Relaxed surfaces of CsSn7Se8S6 (P-3)

Miller indices refer to the conventional cell with roughly a = 10.0 Å, c = 8.9 Å. A slab's termination, or an adsorbate's site, needn't be the most stable one. Unless it was free, the lattice is the bulk crystal's, which may come from another functional.

A (0001) slab (4 Cs, 24 S, 32 Se and 28 Sn atoms), relaxed in r2SCAN+rVV10:
88
Lattice="9.9686 0 0 0 17.2661 0 0 0 34.3741" pbc="T T F"
Cs 9.961 17.257 8.38
Se 4.974 2.864 11.043
Se 0.006 11.517 11.022
Se 2.193 0.407 11.097
Se 8.499 1.697 11.093
Se 4.257 6.549 11.057
Se 7.157 9.038 11.054
Se 3.555 10.303 11.058
Se 9.216 15.146 11.095
S 7.867 5.372 11.243
S 0.734 7.766 11.23
S 6.362 12.754 11.249
S 1.376 4.11 11.252
S 2.868 14.01 11.257
S 5.7 16.392 11.271
Sn 5.722 4.91 12.643
Sn 4.991 8.628 12.626
Sn 1.393 9.85 12.633
Sn 7.846 11.125 12.637
Sn 6.344 1.217 12.685
Sn 2.856 2.522 12.681
Sn 9.214 3.754 12.709
Sn 2.138 6.121 12.673
Sn 8.598 7.428 12.67
Sn 4.23 12.342 12.681
Sn 0.746 13.512 12.676
Sn 7.09 14.73 12.718
Sn 3.604 16.029 12.721
Sn 9.956 17.262 12.712
S 4.244 0.859 14.123
S 7.079 3.264 14.104
S 3.604 4.517 14.108
S 9.259 9.499 14.088
S 2.105 11.874 14.107
S 8.583 13.122 14.102
Se 6.426 6.962 14.248
Se 2.826 8.224 14.246
Se 0.73 2.117 14.29
Se 0.009 5.773 14.309
Se 5.721 10.699 14.252
Se 4.97 14.36 14.333
Se 1.445 15.557 14.296
Se 7.757 16.843 14.298
Cs -0.001 0.012 17.2
Cs 4.985 8.621 17.174
Se 0.014 11.539 20.041
Se 2.158 0.409 20.128
Se 8.526 1.671 20.126
Se 4.975 2.86 20.065
Se 4.254 6.516 20.084
Se 7.196 9.057 20.076
Se 3.539 10.342 20.078
Se 9.232 15.2 20.122
S 1.38 4.116 20.266
S 7.874 5.369 20.27
S 0.74 7.775 20.251
S 6.37 12.777 20.272
S 2.879 14.025 20.267
S 5.694 16.4 20.286
Sn 9.962 0.005 21.748
Sn 6.355 1.205 21.704
Sn 2.846 2.512 21.701
Sn 9.231 3.723 21.731
Sn 5.739 4.879 21.665
Sn 2.128 6.111 21.693
Sn 8.609 7.416 21.689
Sn 4.997 8.637 21.662
Sn 1.381 9.87 21.653
Sn 7.863 11.169 21.656
Sn 4.238 12.387 21.699
Sn 0.754 13.557 21.693
Sn 7.107 14.774 21.737
Sn 3.591 16.049 21.741
S 4.25 0.867 23.144
S 7.086 3.261 23.131
S 3.609 4.523 23.122
S 9.253 9.508 23.103
S 2.116 11.889 23.117
S 8.591 13.145 23.126
Se 0.728 2.084 23.317
Se 0.01 5.77 23.331
Se 6.454 6.936 23.281
Se 2.791 8.226 23.277
Se 5.737 10.753 23.279
Se 1.429 15.596 23.316
Se 7.796 16.861 23.32
Se 4.978 14.382 23.352
Cs 4.992 8.642 25.994

A (12-32) slab (4 Cs, 24 S, 32 Se and 28 Sn atoms), relaxed in r2SCAN+rVV10 with the first 44 atoms held:
88
Lattice="13.4283 0 0 1.3722 21.8302 0 0 0 24.4857" pbc="T T F"
Se 12.206 7.657 10.833
S 13.303 16.04 10.846
Se 5.066 17.061 10.831
Se 7.921 1.405 10.879
Sn 7.4 4.087 10.922
Se 10.087 4.582 10.892
Sn 9.54 7.246 10.888
S 9.119 9.784 10.912
Cs 8.086 15.002 10.922
Sn 2.402 16.521 10.89
S 1.976 19.088 10.886
Sn 4.503 19.705 10.888
S 7.053 20.22 10.932
Se 2.594 0.517 11.011
Sn 5.261 0.928 10.957
Se 4.713 3.591 10.952
Se 6.879 6.769 10.965
Sn 11.669 10.299 10.956
S 0.768 10.916 10.958
Se 11.107 12.943 11.013
Sn 13.771 13.483 10.955
S 2.87 13.964 10.998
S 9.603 7.168 13.488
Sn 12.13 7.649 13.531
Se 1.366 8.19 13.473
S 11.704 10.216 13.527
Sn 0.803 10.834 13.53
Se 5.593 14.364 13.52
Se 7.759 17.541 13.534
Sn 7.212 20.204 13.529
Se 9.878 20.615 13.475
S 5.419 0.912 13.553
Sn 7.969 1.427 13.597
S 10.496 2.045 13.6
Sn 10.071 4.611 13.596
S 12.598 5.093 13.64
Cs 4.386 6.13 13.564
S 3.353 11.349 13.574
Sn 2.933 13.887 13.598
Se 2.386 16.55 13.593
Sn 5.072 17.045 13.564
Se 4.551 19.727 13.607
Se 7.407 4.071 13.654
Se 13.694 13.476 13.652
Se 6.615 9.154 7.523
S 2.497 2.868 7.578
Se 1.652 21.66 7.563
Se 10.713 15.526 7.801
S 4.436 6.042 7.878
Se 8.571 12.385 7.916
S 12.973 18.595 7.889
Se 7.387 4.071 8.1
Se 11.629 10.306 8.189
Se 2.508 16.549 8.181
Sn 4.712 3.63 8.332
Sn 6.789 6.709 8.333
Se 13.771 13.425 8.254
Sn 13.184 16.156 8.342
S 4.516 19.742 8.348
Sn 2.704 0.518 8.359
S 5.252 0.974 8.397
S 9.438 7.218 8.359
Sn 8.968 9.823 8.4
Sn 11.057 12.995 8.376
Sn 1.901 19.186 8.356
Cs 11.612 1.326 10.098
Cs 14.289 19.807 14.387
S 7.956 1.39 16.138
Sn 10.572 1.946 16.13
Sn 12.717 4.976 16.143
Sn 1.415 8.138 16.11
Sn 3.505 11.31 16.086
S 3.035 13.914 16.126
S 7.22 20.158 16.089
Sn 9.768 20.614 16.127
Se 12.129 7.707 16.232
Sn 5.684 14.423 16.153
Sn 7.76 17.502 16.153
Se 9.965 4.584 16.305
Se 0.844 10.826 16.296
Se 5.086 17.061 16.386
S 12.928 2.537 16.597
Se 3.902 8.748 16.57
S 8.037 15.091 16.608
Se 1.76 5.606 16.685
S 9.976 18.265 16.908
Se 12.193 21.303 16.923
Se 5.858 11.979 16.963

A (12-31) slab (4 Cs, 24 S, 32 Se and 28 Sn atoms), relaxed in r2SCAN+rVV10 with the first 36 atoms held:
88
Lattice="13.4283 0 0 -5.0723 18.7973 0 0 0 27.692" pbc="T T F"
Sn 9.159 1.153 11.802
Sn 1.298 9.141 11.8
Sn -1.372 11.866 11.833
Sn 6.795 17.263 11.788
Sn 6.597 3.781 11.865
Sn 3.889 6.468 11.879
Sn 9.386 14.59 11.867
Se 1.222 6.489 12.293
Se -1.366 9.181 12.342
Se 9.369 11.926 12.326
S 6.858 14.72 12.333
Se 4.135 17.273 12.271
S 6.632 1.267 12.409
S 4.047 3.917 12.363
Cs 1.642 14.832 13.367
S 1.724 9.601 14.325
Se 9.722 1.686 14.392
Se 7.134 4.378 14.441
S 4.309 6.95 14.371
S -3.575 14.945 14.401
Se 7.343 17.739 14.408
Se -0.851 12.392 14.463
Sn 7.058 1.726 14.935
Sn 4.467 4.399 14.855
Sn 1.759 7.086 14.87
Sn -0.803 9.714 14.932
Sn 9.917 12.401 14.947
Sn 7.326 15.074 14.867
Sn 4.656 17.799 14.901
Se 1.807 4.408 15.338
S 4.531 1.856 15.4
S 10.075 9.85 15.43
Se 7.25 12.422 15.36
Se 4.662 15.114 15.409
Se 1.969 17.859 15.394
S -0.768 7.2 15.477
Se 3.062 10.956 7.624
Se 0.249 0.236 7.737
S -2.298 16.251 7.704
Se 8.496 5.694 7.842
Se 5.857 8.439 7.924
S 11.095 2.943 8.008
S 0.606 13.9 8.127
Sn 11.428 0.658 8.916
Sn 8.845 3.336 8.909
Sn 6.126 6.036 8.89
Sn 3.438 8.739 8.935
Sn 0.887 11.548 8.86
Sn -1.737 14.191 8.876
Sn -4.43 16.733 8.898
Se -1.811 11.479 8.987
Se 8.7 0.592 9.217
Se 3.404 6.022 9.211
Se 6.073 3.315 9.275
S 0.848 8.826 9.343
S 6.39 16.799 9.338
S 9.005 14.169 9.395
Cs 9.076 8.899 9.878
S 11.746 1.044 11.366
S 9.172 3.7 11.377
Se 6.61 6.503 11.436
S 3.857 9.067 11.395
Se 1.449 11.815 11.393
Se -1.374 14.675 11.412
Se -3.946 17.282 11.43
Cs 7.41 7.642 16.648
Cs 12.877 1.955 16.749
S 7.761 15.558 17.344
S 7.565 2.104 17.397
Se 2.385 7.614 17.435
S -3.074 12.914 17.415
Se 5.035 4.91 17.505
Se -0.3 10.353 17.53
Se 5.206 18.301 17.67
Sn 4.982 2.194 17.864
Sn 2.272 4.922 17.902
Sn -0.429 7.59 17.94
Sn 10.45 10.292 17.881
Sn 7.766 12.994 17.882
Sn 5.147 15.591 17.936
Sn 2.503 18.232 17.942
S 10.639 7.956 18.702
S 2.849 15.923 18.788
Se 2.572 2.521 18.882
Se -0.125 5.18 18.925
Se 8.12 10.615 18.967
S 5.652 13.486 19.084
Se 0.268 18.737 19.118

A (12-30) slab (4 Cs, 24 S, 32 Se and 28 Sn atoms), relaxed in r2SCAN+rVV10 with the first 30 atoms held:
88
Lattice="8.997 0 0 0 26.3744 0 0 0 28.4313" pbc="T T F"
Sn 8.978 0.002 12.529
Sn 0.019 3.817 12.558
Sn 8.978 7.487 12.611
Sn 0.019 11.302 12.64
Sn 0.019 15.024 12.555
Sn 0 18.839 12.584
Cs 4.499 18.839 12.584
Sn 8.978 22.654 12.613
Se 1.593 1.874 13.627
S 1.43 24.519 13.634
S 1.43 5.67 13.715
S 1.43 9.373 13.666
Se 1.651 13.187 13.672
Se 1.593 16.921 13.702
Se 1.593 20.766 13.686
Se 7.404 3.802 14.729
S 7.567 15.053 14.716
Se 7.404 26.331 14.745
Se 7.346 7.536 14.759
S 7.567 11.35 14.765
Se 7.404 18.848 14.804
S 7.567 22.578 14.797
Sn 0 1.884 15.847
Cs 4.499 1.884 15.847
Sn 8.978 9.421 15.792
Sn 0.019 13.236 15.821
Sn 0.019 24.443 15.818
Sn 8.978 5.699 15.876
Sn 8.978 16.906 15.874
Sn 0.019 20.721 15.903
Se 8.08 15.109 7.742
Se 7.993 26.363 7.848
Se 7.771 7.52 7.904
S 8.172 22.609 7.878
Se 7.688 11.337 7.976
S 7.788 3.71 8.085
S 7.66 18.907 8.124
Cs 4.612 9.398 9.18
Sn 8.759 17.036 9.317
Sn 8.773 20.755 9.342
Sn 8.802 1.865 9.405
Sn 8.752 5.57 9.36
Sn 8.789 9.432 9.368
Sn 8.817 13.262 9.408
Sn 8.858 24.452 9.401
Se 1.563 18.877 10.143
Se 1.56 11.334 10.298
Se 1.572 3.733 10.361
Se 1.533 7.545 10.402
S 1.378 15.111 10.426
S 1.399 26.334 10.438
S 1.377 22.623 10.494
S 7.505 1.923 11.542
S 7.486 5.636 11.542
S 7.501 13.18 11.549
Se 7.308 16.823 11.484
Se 7.309 20.832 11.505
Se 7.295 24.507 11.525
Se 7.337 9.412 11.557
Se 1.689 3.9 16.947
S 1.496 7.543 16.883
Se 1.66 11.311 16.874
S 1.511 15.087 16.889
S 1.492 18.799 16.889
Se 1.702 22.591 16.906
Se 1.688 26.265 16.927
S 7.62 24.474 17.937
S 7.619 5.612 18.005
Se 7.464 13.178 18.029
S 7.598 20.763 17.993
Se 7.438 9.389 18.133
Se 7.425 16.989 18.071
Se 7.434 1.846 18.289
Sn 0.18 7.461 19.023
Sn 0.195 18.857 19.027
Sn 0.139 22.645 19.031
Sn 0.238 3.687 19.114
Sn 0.208 11.291 19.063
Sn 0.245 15.153 19.072
Sn 0.224 26.342 19.089
Cs 4.385 11.325 19.251
S 1.337 1.816 20.308
S 1.21 17.013 20.346
Se 1.309 9.386 20.456
Se 1.226 13.203 20.528
Se 1.004 20.734 20.583
S 0.825 24.488 20.553
Se 0.917 5.614 20.689

A (3-1-21) slab (4 Cs, 24 S, 32 Se and 28 Sn atoms), relaxed in r2SCAN+rVV10 with the first 29 atoms held:
88
Lattice="13.4283 0 0 -5.0723 18.7973 0 0 0 28.771" pbc="T T F"
Sn 5.024 2.235 12.831
Sn 10.47 10.307 12.793
Sn 7.812 13.044 12.833
Sn 2.328 4.934 12.852
Sn -0.368 7.634 12.873
Sn 5.2 15.622 12.87
Sn 2.542 18.359 12.91
Se 8.909 8.707 14.341
S -0.953 9.675 14.326
Se 6.215 11.452 14.325
Se 3.55 14.067 14.334
S 3.508 0.783 14.368
Se 7.134 1.735 14.437
Se 0.715 3.36 14.396
Se 4.469 4.35 14.446
S 11.637 6.127 14.445
Se 1.775 7.095 14.431
Cs 5.342 7.901 14.386
Se 9.969 12.442 14.375
S 7.176 15.019 14.403
S 1.02 16.93 14.415
S 4.591 17.669 14.356
Sn 5.484 0.18 15.901
Sn 2.872 2.758 15.938
Sn 11.052 8.168 15.898
Sn 8.356 10.867 15.919
Sn 5.66 13.567 15.94
Sn 3.07 16.24 15.861
Sn 0.214 5.495 15.978
Se 5.299 2.607 8.03
Se 5.318 15.597 8.026
Se -2.386 10.837 8.053
Se 2.444 18.436 8.066
S 2.542 5.244 8.215
S 0.249 8.173 8.169
S 8.077 13.144 8.227
Cs 1.78 14.891 8.331
Sn 4.703 17.835 9.454
Sn 4.192 4.188 9.733
Sn 7.047 14.796 9.722
Sn 6.791 1.415 9.77
Sn 1.607 6.923 9.766
Sn -0.937 9.595 9.831
Sn 9.769 12.255 9.792
S 6.261 3.724 11.23
Se 3.862 6.533 11.21
Se 9.451 14.462 11.236
Se 2.75 2.687 11.337
Se 0.083 5.45 11.308
Se 10.897 8.087 11.278
S -1.422 11.658 11.333
Se 3.157 16.326 11.271
Se 8.872 1.423 11.406
S 1.117 9.025 11.354
S 8.394 10.89 11.375
S 5.741 13.473 11.407
Se 7.026 16.899 11.43
S 5.448 0.121 11.454
Cs 12.46 1.692 11.539
S 4.887 2.215 17.448
S 2.299 4.847 17.411
S 9.584 6.765 17.416
Cs -2.05 13.899 17.384
S 5.107 15.636 17.403
Se -1.139 17.403 17.4
Se 1.222 1.246 17.467
S 12.147 4.078 17.455
Se -0.219 7.693 17.5
Se -2.779 10.304 17.506
S 4.283 12.104 17.468
Se 7.811 13.157 17.537
Se 1.477 14.677 17.452
Se 2.598 18.415 17.469
Se 6.734 9.227 17.756
Sn 3.763 14.164 18.944
Sn 3.446 0.882 19.014
Sn 0.847 3.523 18.966
Sn 11.599 6.199 18.957
Sn 1.102 16.933 19.001
Sn 9.083 8.906 19.061
Sn 6.504 11.535 19.103
S 2.469 2.533 20.544
S 10.409 7.603 20.628
S 8.295 10.688 20.581
Se -0.301 5.027 20.706
Se 2.696 15.784 20.684
Se -0.106 18.469 20.716
Se 5.184 12.956 20.768

A (22-41) slab (5 Cs, 30 S, 40 Se and 35 Sn atoms), relaxed in r2SCAN+rVV10 with the first 43 atoms held:
110
Lattice="17.2661 0 0 8.6331 18.6716 0 0 0 29.2794" pbc="T T F"
Se 17.676 18.293 12.364
Se 10.728 5.609 12.522
Sn 19.786 16.595 12.602
Se 20.144 8.931 12.679
S 21.778 15 12.93
Sn 4.892 7.158 12.965
S 14.012 17.951 12.993
Se 6.949 5.419 13.207
S 16.399 8.524 13.32
Sn 16.045 16.358 13.315
Cs 8.633 11.675 13.439
Sn 18.487 6.993 13.563
S 18.133 14.826 13.558
Se 10.318 17.931 13.671
S 3.254 5.4 13.884
S 12.754 8.35 13.948
Sn 12.374 16.192 13.912
Se 14.388 14.42 14.199
Sn 14.747 6.756 14.275
Se 23.805 17.742 14.356
Se 16.856 5.057 14.514
Sn 8.633 16.011 14.64
Se 9.043 8.292 14.766
Se 10.728 14.279 14.924
Sn 11.153 6.593 15.004
Se 20.144 17.601 15.08
S 13.145 4.999 15.332
S 5.379 7.949 15.395
Sn 22.158 15.829 15.367
Se 6.949 14.09 15.608
Sn 7.412 6.357 15.716
S 16.399 17.195 15.722
Cs 17.266 1.674 15.841
S 9.5 4.825 15.959
Sn 18.487 15.663 15.965
Se 18.951 7.93 16.073
Sn 3.741 6.191 16.314
S 20.52 14.071 16.286
S 12.754 17.021 16.349
Se 5.755 4.419 16.601
Sn 14.747 15.427 16.677
Se 15.171 7.741 16.758
Se 16.856 13.728 16.915
S 22.733 18.66 7.725
Se 10.279 0.185 8.43
S 9.344 16.436 8.517
Sn 24.483 17.404 8.78
S 20.95 9.559 8.965
Se 15.177 18.656 9.054
Sn 21.002 17.557 9.223
Sn 6 8.07 9.332
Se 17.461 9.063 9.39
Se 22.868 15.538 9.555
Se 8.191 6.176 9.741
Sn 17.273 17.391 9.899
Se 2.983 0.227 10.144
Se 19.303 15.569 10.13
Sn 19.695 8.004 10.246
S 13.907 8.879 10.238
S 4.38 6.36 10.53
Sn 13.577 17.307 10.63
Cs 8.295 2.878 10.783
Se 15.606 15.412 10.805
Cs 19.202 12.022 10.943
S 24.962 18.532 10.931
Sn 15.973 7.723 10.976
Sn 9.953 17.087 10.974
S 18.121 6.13 11.217
Se 10.301 9.161 11.173
S 11.929 15.442 11.39
Sn 12.324 7.645 11.606
S 21.435 18.356 11.565
Se 14.371 5.728 11.818
Se 6.528 9.026 11.917
Sn 8.626 7.294 11.961
Sn 23.418 16.705 11.952
Se 8.29 15.108 12.079
Sn 17.207 5.981 17.21
Se 8.973 16.922 17.192
Sn 11.12 15.33 17.319
Se 2.194 4.283 17.466
Se 11.544 7.551 17.537
Sn 13.502 5.655 17.697
S 13.096 13.666 17.716
S 22.6 16.579 17.885
S 7.814 7.205 18.119
Se 15.553 4.205 18.266
Sn 9.891 5.522 18.321
Sn 7.313 14.947 18.305
S 9.575 13.506 18.355
Se 18.947 16.59 18.496
S 4.368 7.271 18.581
Cs 17.596 10.363 18.608
Sn 20.942 14.712 18.649
S 11.924 4.313 19.012
Sn 6.248 5.399 19.003
Se 15.236 16.46 19.147
Se 22.912 13.143 19.16
Sn 17.246 14.633 19.373
Sn 2.799 5.69 19.586
Se 11.671 16.513 19.705
Se 8.319 4.165 19.889
Se 17.886 6.809 19.909
Sn 13.55 14.504 20.032
Se 19.332 13.324 20.192
Sn 10.064 14.655 20.492
S 4.589 4.535 20.696
Se 15.607 13.159 20.834
S 7.929 15.605 20.762
S 11.83 13.422 21.555

A (13-40) slab (5 Cs, 30 S, 40 Se and 35 Sn atoms), relaxed in r2SCAN+rVV10 with the first 45 atoms held:
110
Lattice="8.997 0 0 0 35.9423 0 0 0 29.8758" pbc="T T F"
Sn 0.019 34.905 12.498
S 7.567 21.771 12.638
S 1.43 8.517 12.711
Sn 0.019 31.206 12.92
Se 7.346 17.971 12.979
Se 1.593 4.784 13.103
Sn 8.978 27.404 13.238
Se 7.404 14.25 13.287
Se 1.593 0.956 13.468
Sn 0.019 23.744 13.518
Se 7.404 10.422 13.653
Sn 8.978 19.942 13.836
Se 1.651 33.177 13.777
S 7.567 6.69 14.045
S 1.43 29.378 14.117
Sn 8.978 16.244 14.258
Se 7.404 2.976 14.391
S 1.43 25.695 14.503
Sn 0 12.442 14.575
Cs 4.499 12.442 14.575
S 7.567 35.13 14.647
Se 1.593 21.907 14.759
Sn 0.019 8.64 14.892
S 7.567 31.447 15.033
S 1.43 18.194 15.105
Sn 0.019 4.941 15.315
Se 7.346 27.648 15.373
Se 1.593 14.461 15.497
Sn 8.978 1.139 15.632
Se 7.404 23.927 15.682
Se 1.593 10.633 15.863
Sn 0.019 33.421 15.912
Se 7.404 20.099 16.047
Se 1.651 6.912 16.171
Sn 8.978 29.619 16.23
S 7.567 16.366 16.44
S 1.43 3.113 16.512
Sn 8.978 25.92 16.652
Se 7.404 12.653 16.785
S 1.43 35.372 16.897
S 7.567 8.864 17.042
Sn 0 22.118 16.969
Cs 4.499 22.118 16.969
Se 1.593 31.584 17.154
Sn 0.019 18.316 17.287
Se 8.501 34.582 7.64
Se 7.982 26.975 8.389
Se 7.175 30.854 8.386
S 7.927 23.281 9.047
Se 8.103 19.546 9.146
Sn 0.418 0.264 9.368
Sn 8.699 32.69 9.441
S 8.211 15.799 9.538
Cs 4.557 28.549 9.536
Se 1.566 2.455 9.638
Sn 8.613 29.08 9.727
Se 1.526 30.851 9.861
S 7.913 12.146 10.023
Se 8.024 8.332 10.124
Sn 8.859 25.242 10.186
Sn 8.905 21.548 10.543
S 1.638 34.481 10.549
Se 7.596 4.679 10.743
Sn 8.919 17.769 10.873
Se 1.505 27.242 11.035
Se 7.489 0.723 11.101
Sn 8.91 14.105 11.151
Se 1.638 23.474 11.336
Sn 8.868 10.362 11.452
S 7.41 33.219 11.461
S 1.444 19.692 11.781
Sn 8.849 6.622 11.901
Se 7.24 28.995 11.916
Sn 0.025 2.845 11.993
Cs 4.536 2.813 12.01
S 1.432 16.02 12.138
Se 1.623 12.245 12.283
S 7.517 25.426 12.299
S 7.548 5.205 17.363
S 1.511 27.917 17.429
Se 7.34 1.423 17.789
Sn 8.973 14.544 17.937
Se 1.853 24.396 17.85
Sn 0.098 10.775 17.998
Se 7.397 33.595 18.086
Sn 0.085 7.1 18.291
Se 1.843 20.028 18.255
Se 7.419 29.82 18.512
Sn 0.083 3.329 18.615
Se 1.644 16.561 18.6
S 7.646 26.135 18.764
S 1.209 12.672 19.04
Sn 0.089 35.596 19.001
S 7.531 18.852 19.27
Sn 0.101 31.732 19.305
Cs 4.324 31.683 19.498
S 0.814 9.059 19.6
Sn 0.231 27.863 19.586
Se 0.899 5.32 20.012
S 1.043 1.603 20.134
S 7.664 15.084 20.13
Se 7.771 22.483 20.157
Sn 0.836 24.055 20.2
Sn 8.819 17.137 20.396
Sn 0.57 20.608 20.417
Se 1.052 33.759 20.627
Se 1.185 29.948 20.886
S 2.206 22.297 21.227
Se 1.181 26.252 21.426
S 0.733 18.702 22.011

A (10-10) slab (2 Cs, 12 S, 16 Se and 14 Sn atoms), relaxed in r2SCAN+rVV10 with the first 21 atoms held:
44
Lattice="8.997 0 0 0 9.9686 0 0 0 33.2701" pbc="T T F"
Se 1.593 3.538 12.752
Se 7.404 5.72 13.162
Sn 0.019 7.849 13.587
Se 1.651 0 13.945
S 7.567 2.104 14.321
Sn 8.978 4.235 14.809
S 1.43 6.362 15.189
S 7.567 8.591 15.58
Sn 0.019 0.75 15.96
S 1.43 2.88 16.447
Se 7.346 4.984 16.823
Sn 8.978 7.104 17.181
Se 1.593 9.233 17.606
Se 7.404 1.446 18.016
Sn 8.978 3.614 18.479
S 1.43 5.711 18.834
Se 7.404 7.787 19.291
Sn 0 0 19.701
Cs 4.499 0 19.701
Se 1.593 2.182 20.111
S 7.567 4.258 20.568
Se 8.376 9.933 7.721
Se 1.463 4.172 8.623
Sn 0.303 1.997 8.925
Se 7.448 6.547 9.235
Sn 8.817 8.602 9.945
S 1.602 0.612 10.461
Se 7.421 2.717 10.588
Cs 4.485 4.954 10.894
Sn 8.959 5.045 10.861
Se 1.604 7.193 11.34
S 7.532 9.347 11.944
Sn 0.057 1.42 12.376
Sn 8.978 6.313 20.823
Se 1.641 8.396 21.347
Se 7.393 0.74 21.993
Sn 0.069 2.81 22.44
Se 1.662 5.03 22.574
S 7.447 7.208 22.7
Sn 0.169 9.23 23.332
S 1.428 1.266 23.887
Sn 8.814 5.867 24.212
S 7.759 3.771 24.472
S 0.575 7.845 25.371

A (13-40) slab (5 Cs, 30 S, 40 Se and 35 Sn atoms), relaxed in r2SCAN+rVV10 with the first 44 atoms held:
110
Lattice="8.997 0 0 0 35.9423 0 0 0 29.824" pbc="T T F"
Sn 0.019 31.206 12.612
Se 7.346 17.971 12.67
Se 1.593 4.784 12.794
Sn 8.978 27.404 12.929
Se 7.404 14.25 12.979
Se 1.593 0.956 13.16
Sn 0.019 23.744 13.21
Se 7.404 10.422 13.344
Sn 8.978 19.942 13.527
Se 1.651 33.177 13.468
S 7.567 6.69 13.737
S 1.43 29.378 13.809
Sn 8.978 16.244 13.949
Se 7.404 2.976 14.082
S 1.43 25.695 14.194
Sn 0 12.442 14.267
Cs 4.499 12.442 14.267
S 7.567 35.13 14.339
Se 1.593 21.907 14.451
Sn 0.019 8.64 14.584
S 7.567 31.447 14.724
S 1.43 18.194 14.796
Sn 0.019 4.941 15.006
Se 7.346 27.648 15.065
Se 1.593 14.461 15.189
Sn 8.978 1.139 15.323
Se 7.404 23.927 15.373
Se 1.593 10.633 15.554
Sn 0.019 33.421 15.604
Se 7.404 20.099 15.739
Se 1.651 6.912 15.863
Sn 8.978 29.619 15.921
S 7.567 16.366 16.131
S 1.43 3.113 16.203
Sn 8.978 25.92 16.344
Se 7.404 12.653 16.477
S 1.43 35.372 16.589
S 7.567 8.864 16.733
Sn 0 22.118 16.661
Cs 4.499 22.118 16.661
Se 1.593 31.584 16.845
Sn 0.019 18.316 16.978
S 7.567 5.182 17.118
S 1.43 27.87 17.191
Se 7.527 30.485 7.898
Se 7.76 26.888 8.278
Se 8.045 19.444 8.849
S 7.716 23.135 8.815
Sn 0.134 32.895 9.112
S 8.267 15.742 9.221
Cs 4.575 28.911 9.323
Sn 8.684 29.008 9.511
S 7.87 12.092 9.749
Se 8.121 8.283 9.815
Sn 8.697 25.128 9.877
S 1.707 34.683 10.243
Se 7.866 4.563 10.325
Sn 8.783 21.464 10.254
Se 1.515 30.84 10.358
Sn 8.922 17.722 10.575
Se 1.454 27.187 10.714
Se 7.577 0.8 10.82
Sn 8.913 14.053 10.842
Se 1.534 23.434 10.989
Sn 8.875 10.336 11.166
S 7.618 32.935 11.318
S 1.418 19.684 11.458
Cs 4.536 2.506 11.645
Sn 8.908 6.582 11.613
Se 7.318 29.194 11.764
Sn 8.849 2.744 11.914
Se 1.635 12.251 11.943
S 1.436 15.996 11.86
Sn 0.092 34.915 12.018
S 7.471 25.411 12.054
S 7.501 21.725 12.382
S 1.436 8.515 12.485
Sn 8.986 14.624 17.324
Se 7.353 1.433 17.489
Se 1.851 24.396 17.522
Se 7.401 33.581 17.813
Sn 8.925 10.739 17.91
Se 1.874 20.018 17.866
Sn 0.147 7.087 17.984
Se 1.673 16.487 18.249
Se 7.379 29.838 18.185
Sn 0.101 3.328 18.322
S 7.582 26.099 18.44
S 1.342 12.83 18.675
Sn 0.098 35.577 18.686
Sn 0.087 31.715 18.998
S 1.222 8.988 19.077
S 7.685 18.635 19.113
Cs 4.293 31.664 19.235
S 7.357 15.087 19.256
Sn 0.117 27.827 19.311
Se 0.933 5.311 19.721
S 1.049 1.577 19.826
Se 7.877 22.376 19.882
Sn 0.891 24.012 19.885
Se 7.394 11.188 20.137
Sn 0.743 20.562 20.113
Sn 0.083 16.937 20.288
Se 1.084 33.737 20.301
Sn 8.614 13.338 20.412
Se 1.095 29.906 20.602
S 2.373 22.316 20.814
Se 1.139 26.22 21.116
S 1.069 18.739 21.683
Se 0.541 15.02 22.068

A (11-20) slab (3 Cs, 18 S, 24 Se and 21 Sn atoms), relaxed in r2SCAN+rVV10 with the first 31 atoms held:
66
Lattice="8.997 0 0 0 17.2661 0 0 0 32.0594" pbc="T T F"
Se 1.593 9.043 13.097
S 7.567 3.254 13.174
Sn 8.978 14.747 13.159
Se 7.404 6.949 13.833
Sn 0.019 1.221 13.909
S 1.43 12.754 13.901
Sn 0.019 4.892 14.529
Se 7.404 10.728 14.543
S 1.43 16.399 14.552
Se 1.651 2.878 15.279
Sn 0 8.633 15.279
Cs 4.499 8.633 15.279
Se 7.346 14.388 15.279
S 7.567 0.867 16.005
Se 1.593 6.538 16.014
Sn 8.978 12.374 16.028
Sn 8.978 16.045 16.649
S 7.567 4.512 16.657
Se 1.593 10.318 16.725
Sn 0.019 2.52 17.398
S 1.43 14.012 17.383
Se 7.404 8.223 17.461
Se 1.593 0.41 18.081
Sn 8.978 6.114 18.144
S 7.567 11.887 18.159
Se 7.404 15.582 18.817
S 1.43 4.121 18.885
Sn 0.019 9.854 18.893
Se 7.404 2.095 19.527
S 1.43 7.766 19.536
Sn 0.019 13.525 19.513
S 8.328 11.793 7.894
Se 7.814 15.613 8.521
Se 7.804 2.083 9.204
S 1.287 7.947 9.308
Sn 0.273 10.071 9.275
Sn 8.967 13.552 9.63
Se 7.435 5.702 10.144
Cs 4.646 0.193 10.165
Sn 8.851 17.25 10.316
Se 1.839 11.694 10.525
Sn 8.772 3.711 11.047
S 7.591 9.583 11.03
Se 1.628 15.288 11.019
Sn 8.966 7.335 11.485
Se 1.563 1.688 11.674
S 7.564 13.106 11.671
S 1.409 5.344 12.3
Sn 0.054 11.139 12.511
Se 7.356 16.862 12.455
Se 7.345 5.742 20.276
Cs 4.449 0.057 20.438
Se 1.621 11.487 20.375
Sn 8.967 0.043 20.45
S 7.483 9.42 20.915
Sn 0.139 3.759 20.979
Se 1.521 15.05 21.179
S 7.298 12.898 21.376
Sn 0.059 7.376 21.614
Se 1.381 1.718 21.945
Sn 8.916 11.009 22.329
S 1.038 5.345 22.618
Sn 8.539 14.459 22.794
Se 7.408 16.658 22.793
Se 0.835 8.932 23.541
S 0.292 12.665 24.203
